Relaxed surfaces of Cu2VO4 (I41/amd)

Miller indices refer to the conventional cell with roughly a = 5.7 Å, c = 9.5 Å. A slab's termination, or an adsorbate's site, needn't be the most stable one. Unless it was free, the lattice is the bulk crystal's, which may come from another functional.

A (103) slab (16 Cu, 32 O and 8 V atoms, net moment 8 μB), relaxed in r2SCAN with the first 25 atoms held:
56
Lattice="5.6054 0 0 -2.8027 9.7711 0 0 0 26.9935" pbc="T T F"
O -0.033 1.526 11.58
O 2.836 1.526 11.58
O -1.401 6.383 11.597
V -1.401 8.118 11.712
Cu 4.204 0.186 12.069
Cu 0 5.072 12.069
Cu 2.803 5.072 12.069
V 1.401 2.026 12.426
O 1.401 3.761 12.541
O 0.033 8.618 12.558
O 2.77 8.618 12.558
O 4.204 4.028 12.991
Cu 1.401 7.546 13.497
O 1.401 1.292 14.002
O 0.033 6.473 14.436
O 2.77 6.473 14.436
O 4.204 1.559 14.453
V 4.204 3.294 14.568
Cu 0 0.248 14.925
Cu 2.803 0.248 14.925
Cu 1.401 5.134 14.925
V -1.401 6.974 15.282
O 0.033 3.795 15.413
O 2.77 3.795 15.413
O -1.401 8.709 15.396
O 1.401 3.586 7.314
O 1.401 1.244 8.747
V 1.401 3.03 8.789
O 0.027 6.229 8.804
O 2.776 6.229 8.804
Cu -1.401 4.992 9.092
Cu -0.013 0.054 9.183
Cu 2.816 0.054 9.183
V 1.401 6.809 9.538
O 1.401 8.643 9.462
O -0.096 3.62 9.605
O 2.899 3.62 9.605
O -1.401 8.771 10.167
Cu 4.204 2.552 10.572
O 1.401 6.157 11.205
O 1.401 9.026 16.036
Cu 1.401 2.902 16.519
O -1.401 6.275 16.84
O 0.089 1.94 17.584
O 2.714 1.94 17.584
V 1.401 8.43 17.674
O 1.401 6.632 17.809
Cu -1.401 7.78 17.981
Cu 1.401 0.646 18.147
Cu 0.073 5.354 18.115
Cu 2.73 5.354 18.115
V 4.204 2.494 18.422
O -0.011 9.044 18.458
O 2.814 9.044 18.458
O 4.204 4.268 18.563
O 4.204 1.853 19.869

A (001) slab (24 Cu, 48 O and 12 V atoms, net moment 12 μB), relaxed in r2SCAN:
84
Lattice="5.6054 0 0 0 11.2107 0 0 0 29.4935" pbc="T T F"
O 0.559 1.279 7.464
Cu 1.4 2.804 7.517
O 2.243 4.327 7.463
O 2.243 6.884 7.464
Cu 1.403 8.409 7.517
O 0.56 9.933 7.463
V 0.967 0 8.457
V 1.835 5.605 8.457
O 2.617 0 9.167
O 0.186 5.605 9.167
Cu 4.011 1.394 9.736
Cu 4.398 4.211 9.737
Cu 4.397 6.999 9.736
Cu 4.01 9.816 9.737
O 5.31 -0.001 9.767
O 3.098 5.604 9.767
O 5.573 2.752 10.038
O 2.838 2.853 10.038
O 2.835 8.357 10.038
O 5.57 8.458 10.038
V 1.403 2.802 11.019
V 1.4 8.408 11.019
O 1.422 1.369 12
O 1.381 4.236 11.999
O 1.38 6.974 12
O 1.421 9.841 11.999
Cu 2.806 5.604 12.147
Cu 5.602 11.209 12.147
Cu 2.814 0.001 12.311
Cu 5.594 5.606 12.311
O 4.216 1.372 12.526
O 4.199 4.233 12.526
O 4.192 6.977 12.526
O 4.209 9.838 12.526
V 4.207 2.803 13.507
V 4.201 8.408 13.507
O 0.035 2.806 14.503
O 2.766 2.799 14.477
O 0.036 8.405 14.477
O 2.767 8.411 14.503
Cu 1.401 1.401 14.747
Cu 1.411 4.204 14.747
Cu 1.401 7.007 14.747
Cu 1.391 9.809 14.747
O 0.036 0.004 15.017
O 0.035 5.602 14.99
O 2.766 5.609 15.017
O 2.767 11.207 14.99
V 4.201 0 15.986
V 4.207 5.605 15.986
O 4.192 1.431 16.967
O 4.199 4.175 16.968
O 4.216 7.036 16.967
O 4.209 9.78 16.968
Cu 5.594 2.802 17.183
Cu 2.814 8.407 17.183
Cu 2.806 2.804 17.347
Cu 5.602 8.409 17.347
O 1.38 1.434 17.494
O 1.381 4.172 17.494
O 1.422 7.039 17.494
O 1.421 9.778 17.494
V 1.4 0 18.474
V 1.403 5.606 18.474
O 2.835 0.051 19.456
O 2.838 5.556 19.455
O 5.573 5.656 19.456
O 5.57 11.161 19.455
O 3.098 2.804 19.726
O 5.31 8.409 19.726
Cu 4.397 1.409 19.758
Cu 4.398 4.197 19.756
Cu 4.011 7.014 19.758
Cu 4.01 9.803 19.756
O 0.186 2.803 20.327
O 2.617 8.408 20.327
V 1.835 2.803 21.036
V 0.967 8.408 21.036
O 2.243 1.524 22.03
O 2.243 4.081 22.031
Cu 1.4 5.604 21.976
O 0.559 7.129 22.03
O 0.56 9.686 22.031
Cu 1.403 11.21 21.976

A (102) slab (24 Cu, 48 O and 12 V atoms, net moment 12 μB), relaxed in r2SCAN with the first 35 atoms held:
84
Lattice="5.6054 0 0 0 14.9932 0 0 0 27.4134" pbc="T T F"
O 0.033 10.185 11.563
O 2.77 10.185 11.563
Cu 0 6.611 11.759
Cu 2.803 6.611 11.759
O 2.836 3.036 11.955
O 5.572 3.036 11.955
O 1.401 5.414 12.471
O 4.204 12.861 12.516
Cu 4.204 1.815 12.689
V 1.401 3.689 12.689
Cu 1.401 9.311 12.689
V 1.401 14.934 12.689
O 4.204 5.762 12.863
O 1.401 13.209 12.907
O 2.836 0.593 13.424
O 5.572 0.593 13.424
Cu 0 12.012 13.62
Cu 2.803 12.012 13.62
O 0.033 8.437 13.816
O 2.77 8.437 13.816
O 4.204 10.815 14.333
O 1.401 3.269 14.377
V 4.204 5.341 14.55
Cu 1.401 7.216 14.55
V 4.204 9.09 14.55
Cu 4.204 14.712 14.55
O 1.401 11.163 14.724
O 4.204 3.616 14.768
O 0.033 5.994 15.285
O 2.77 5.994 15.285
Cu 0 2.419 15.481
Cu 2.803 2.419 15.481
O 2.836 13.838 15.677
O 5.572 13.838 15.677
O 1.401 1.223 16.194
O 1.401 3.676 6.971
O 1.401 8.589 7.678
O 0.004 6.305 8.212
O 2.798 6.305 8.212
Cu 0.015 9.483 8.359
Cu 2.788 9.483 8.359
V 1.401 3.267 8.496
O 1.401 1.481 8.609
Cu 4.204 5.119 8.565
V 1.401 7.067 8.694
O 4.204 10.174 9.201
O 2.9 3.878 9.252
O 5.508 3.878 9.252
Cu 0.015 0.769 9.637
Cu 2.787 0.769 9.637
O 2.827 12.552 10.107
O 5.581 12.552 10.107
O 4.204 0.003 10.488
O 1.401 7.208 10.48
Cu 4.204 3.425 10.603
Cu 1.401 11.451 10.73
V 4.204 13.205 10.782
V 4.204 9.534 10.857
O 1.401 0.305 11.053
O 4.204 7.815 11.067
O 4.204 8.635 16.202
V 1.401 14.477 16.412
Cu 1.401 5.256 16.528
V 1.401 10.818 16.504
O 4.204 1.719 16.602
O 1.401 9.058 16.919
Cu 4.204 10.382 16.899
Cu 4.204 13.052 16.941
O 0.049 11.56 17.228
O 2.754 11.56 17.228
Cu 0.085 7.85 17.498
Cu 2.717 7.85 17.498
O 0.091 4.413 17.708
O 2.712 4.413 17.708
O 1.401 14.004 18.018
O 4.204 6.888 18.175
V 4.204 1.308 18.315
V 4.204 5.127 18.418
O 4.204 14.655 18.359
Cu 1.401 3.228 18.501
Cu 1.401 0.564 18.985
O 0.051 1.938 19.084
O 2.751 1.938 19.084
O 4.204 4.803 19.966
